Relaxed surfaces of Zr4GaN2 (Cmcm)

Miller indices refer to the conventional cell with roughly a = 3.4 Å, b = 11.3 Å, c = 12.0 Å. A slab's termination, or an adsorbate's site, needn't be the most stable one. Unless it was free, the lattice is the bulk crystal's, which may come from another functional.

A (130) slab (8 Ga, 16 N and 32 Zr atoms), relaxed in RPBE:
56
Lattice="7.6082 0 0 0 11.6986 0 0 0 24.2453" pbc="T T F"
Ga 7.351 8.774 7.249
Zr 2.473 8.774 7.822
Zr 5.214 7.062 7.91
Zr 5.214 10.486 7.91
N 3.006 6.605 8.145
N 3.006 10.942 8.145
N 6.015 0.731 8.5
N 6.015 5.119 8.5
Zr 0.673 5.933 8.538
Zr 0.673 11.615 8.538
Ga 1.589 2.925 8.781
Zr 3.826 1.213 8.925
Zr 6.469 2.925 8.884
Zr 3.826 4.636 8.925
Zr 0.223 8.774 10.121
Ga 5.098 8.774 10.059
Zr 2.909 7.087 10.407
Zr 2.909 10.461 10.407
N 0.67 6.573 10.645
N 0.67 10.975 10.645
Zr 6.017 0.003 10.884
Zr 6.017 5.846 10.884
N 3.762 0.742 11.114
N 3.762 5.108 11.114
Zr 1.548 1.267 11.401
Zr 1.548 4.582 11.401
Zr 4.243 2.925 11.52
Ga 6.937 2.925 11.573
Ga 2.834 8.774 12.672
Zr 5.528 8.774 12.726
Zr 0.615 7.116 12.844
Zr 0.615 10.432 12.844
N 6.008 6.591 13.131
N 6.008 10.957 13.131
Zr 3.753 5.852 13.362
Zr 3.753 11.695 13.362
N 1.492 0.724 13.6
N 1.492 5.125 13.6
Zr 6.861 1.238 13.838
Zr 6.861 4.611 13.838
Zr 1.94 2.925 14.125
Ga 4.672 2.925 14.186
Zr 5.945 7.063 15.32
Zr 5.945 10.485 15.32
Zr 3.301 8.774 15.362
Ga 0.573 8.774 15.464
Zr 1.489 0.084 15.707
Zr 1.489 5.765 15.707
N 3.755 6.58 15.745
N 3.755 10.968 15.745
N 6.764 0.756 16.1
N 6.764 5.093 16.1
Zr 4.557 1.213 16.335
Zr 4.557 4.637 16.335
Zr 7.297 2.925 16.424
Ga 2.419 2.925 16.997

A (130) slab with H added as an adsorbate (8 Ga, 1 H, 16 N and 32 Zr atoms), relaxed in RPBE with the first 28 atoms held:
57
Lattice="7.6082 0 0 0 11.6986 0 0 0 24.2453" pbc="T T F"
Ga 7.351 8.774 5.999
Zr 2.473 8.774 6.572
Zr 5.214 7.062 6.66
Zr 5.214 10.486 6.66
N 3.006 6.605 6.895
N 3.006 10.942 6.895
N 6.015 0.731 7.25
N 6.015 5.119 7.25
Zr 0.673 5.933 7.288
Zr 0.673 11.615 7.288
Ga 1.589 2.925 7.531
Zr 6.469 2.925 7.634
Zr 3.826 1.213 7.675
Zr 3.826 4.636 7.675
Ga 5.098 8.774 8.809
Zr 0.223 8.774 8.871
Zr 2.909 7.087 9.157
Zr 2.909 10.461 9.157
N 0.67 6.573 9.395
N 0.67 10.975 9.395
Zr 6.017 0.003 9.634
Zr 6.017 5.846 9.634
N 3.762 0.742 9.864
N 3.762 5.108 9.864
Zr 1.548 1.267 10.151
Zr 1.548 4.582 10.151
Zr 4.243 2.925 10.27
Ga 6.937 2.925 10.323
Ga 2.833 8.774 11.426
Zr 5.526 8.774 11.482
Zr 0.612 7.116 11.597
Zr 0.611 10.432 11.596
N 6.007 6.59 11.89
N 6.006 10.957 11.89
Zr 3.754 0.001 12.117
Zr 3.755 5.848 12.116
N 1.488 0.724 12.355
N 1.488 5.126 12.355
Zr 6.857 1.239 12.59
Zr 6.857 4.61 12.59
Zr 1.94 2.925 12.855
Ga 4.661 2.925 12.916
Zr 5.932 7.056 14.082
Zr 3.292 8.773 14.121
Zr 5.931 10.491 14.082
Ga 0.567 8.774 14.212
Zr 1.5 0.1 14.467
Zr 1.5 5.749 14.467
N 3.742 6.574 14.498
N 3.742 10.974 14.498
N 6.769 0.749 14.839
N 6.77 5.099 14.84
Zr 4.559 1.244 15.09
Zr 4.559 4.605 15.09
Zr 7.279 2.924 15.2
Ga 2.368 2.926 15.686
H 5.419 2.926 16.147

A (130) slab with H added as an adsorbate (8 Ga, 1 H, 16 N and 32 Zr atoms), relaxed in RPBE with the first 28 atoms held:
57
Lattice="7.6082 0 0 0 11.6986 0 0 0 24.2453" pbc="T T F"
Ga 7.351 8.774 5.999
Zr 2.473 8.774 6.572
Zr 5.214 7.062 6.66
Zr 5.214 10.486 6.66
N 3.006 6.605 6.895
N 3.006 10.942 6.895
N 6.015 0.731 7.25
N 6.015 5.119 7.25
Zr 0.673 5.933 7.288
Zr 0.673 11.615 7.288
Ga 1.589 2.925 7.531
Zr 6.469 2.925 7.634
Zr 3.826 1.213 7.675
Zr 3.826 4.636 7.675
Ga 5.098 8.774 8.809
Zr 0.223 8.774 8.871
Zr 2.909 7.087 9.157
Zr 2.909 10.461 9.157
N 0.67 6.573 9.395
N 0.67 10.975 9.395
Zr 6.017 0.003 9.634
Zr 6.017 5.846 9.634
N 3.762 0.742 9.864
N 3.762 5.108 9.864
Zr 1.548 1.267 10.151
Zr 1.548 4.582 10.151
Zr 4.243 2.925 10.27
Ga 6.937 2.925 10.323
Ga 2.835 8.774 11.422
Zr 5.529 8.774 11.489
Zr 0.611 7.112 11.598
Zr 0.611 10.436 11.598
N 6.012 6.595 11.909
N 6.013 10.953 11.909
Zr 3.76 5.854 12.109
Zr 3.76 11.694 12.108
N 1.49 0.725 12.35
N 1.489 5.124 12.35
Zr 6.859 1.247 12.585
Zr 6.859 4.602 12.585
Zr 1.936 2.925 12.875
Ga 4.667 2.925 12.928
Zr 5.93 7.082 14.115
Zr 3.319 8.774 14.106
Zr 5.931 10.467 14.115
Ga 0.585 8.773 14.173
Zr 1.499 0.066 14.445
Zr 1.499 5.783 14.445
N 3.717 6.539 14.473
N 3.718 11.01 14.472
N 6.75 0.758 14.829
N 6.751 5.091 14.829
Zr 4.549 1.226 15.078
Zr 4.549 4.624 15.078
H 5.185 8.774 15.086
Zr 7.295 2.925 15.17
Ga 2.413 2.924 15.748
